Relaxed crystal structures

YNiSn3 (Pbcm), relaxed in r2SCAN:
{"group": "Pbcm", "cell": {"a": 12.462, "b": 6.067, "c": 5.969}, "sites": [["Y", "4d", 0.1998, 0.0108, 0.25], ["Ni", "4c", 0.3938, 0.25, 0], ["Sn", "4c", 0.9989, 0.25, 0], ["Sn", "4d", 0.2827, 0.517, 0.25], ["Sn", "4d", 0.4487, 0.9105, 0.25]]}

YFeGe (P4/nmm), relaxed in r2SCAN:
{"group": "P4/nmm", "origin": 2, "cell": {"a": 3.992, "c": 7.214}, "sites": [["Y", "2c", 0.25, 0.25, 0.6677], ["Fe", "2a", 0.75, 0.25, 0], ["Ge", "2c", 0.25, 0.25, 0.2285]]}

YFeSi (P4/nmm), relaxed in BEEF-vdW:
{"group": "P4/nmm", "origin": 2, "cell": {"a": 4.045, "c": 6.463}, "sites": [["Y", "2c", 0.25, 0.25, 0.6828], ["Fe", "2a", 0.75, 0.25, 0], ["Si", "2c", 0.25, 0.25, 0.1804]]}

YScFe2Si2 (P4/nmm), relaxed in r2SCAN:
{"group": "P4/nmm", "origin": 2, "cell": {"a": 3.813, "c": 14.084}, "sites": [["Y", "2c", 0.25, 0.25, 0.0817], ["Sc", "2c", 0.25, 0.25, 0.5784], ["Fe", "4f", 0.75, 0.25, 0.2623], ["Si", "2c", 0.25, 0.25, 0.845], ["Si", "2c", 0.25, 0.25, 0.3735]]}

LaYFe2Si2 (P4/nmm), relaxed in r2SCAN:
{"group": "P4/nmm", "origin": 2, "cell": {"a": 4.114, "c": 13.768}, "sites": [["Y", "2c", 0.25, 0.25, 0.0848], ["La", "2c", 0.25, 0.25, 0.5931], ["Fe", "4f", 0.75, 0.25, 0.2379], ["Si", "2c", 0.25, 0.25, 0.8558], ["Si", "2c", 0.25, 0.25, 0.3277]]}

YFe2BeSi (I4mm), relaxed in r2SCAN:
{"group": "I4mm", "cell": {"a": 3.718, "c": 10.52}, "sites": [["Y", "2a", 0, 0, 0], ["Fe", "4b", 0, 0.5, 0.2399], ["Si", "2a", 0, 0, 0.3813], ["Be", "2a", 0, 0, 0.6089]]}

YMgFeCoGe2 (P-4m2), relaxed in r2SCAN:
{"group": "P-4m2", "cell": {"a": 3.962, "c": 13.428}, "sites": [["Y", "2g", 0, 0.5, 0.0925], ["Mg", "2g", 0, 0.5, 0.5795], ["Fe", "2e", 0, 0, 0.2649], ["Co", "2f", 0.5, 0.5, 0.2628], ["Ge", "2g", 0, 0.5, 0.8568], ["Ge", "2g", 0, 0.5, 0.3749]]}

Y3Fe4Si6 (Cmmm), relaxed in r2SCAN:
{"group": "Cmmm", "cell": {"a": 3.916, "b": 27.763, "c": 3.904}, "sites": [["Y", "2a", 0, 0, 0], ["Y", "4j", 0, 0.3131, 0.5], ["Fe", "4j", 0, 0.0934, 0.5], ["Fe", "4i", 0, 0.4066, 0], ["Si", "4j", 0, 0.457, 0.5], ["Si", "4i", 0, 0.1421, 0], ["Si", "4i", 0, 0.2273, 0]]}

Y3Fe4Ge2Si4 (Cmmm), relaxed in r2SCAN:
{"group": "Cmmm", "cell": {"a": 3.947, "b": 28.078, "c": 3.924}, "sites": [["Y", "2a", 0, 0, 0], ["Y", "4j", 0, 0.3167, 0.5], ["Fe", "4j", 0, 0.0915, 0.5], ["Fe", "4i", 0, 0.408, 0], ["Si", "4j", 0, 0.4574, 0.5], ["Si", "4i", 0, 0.1379, 0], ["Ge", "4i", 0, 0.2244, 0]]}

Y3Fe4Ge2Si4 (Cmmm), relaxed in r2SCAN:
{"group": "Cmmm", "cell": {"a": 3.988, "b": 27.142, "c": 3.984}, "sites": [["Y", "2a", 0, 0, 0], ["Y", "4j", 0, 0.32, 0.5], ["Fe", "4j", 0, 0.09, 0.5], ["Fe", "4i", 0, 0.409, 0], ["Si", "4j", 0, 0.4546, 0.5], ["Si", "4i", 0, 0.1327, 0], ["Ge", "4i", 0, 0.224, 0]]}
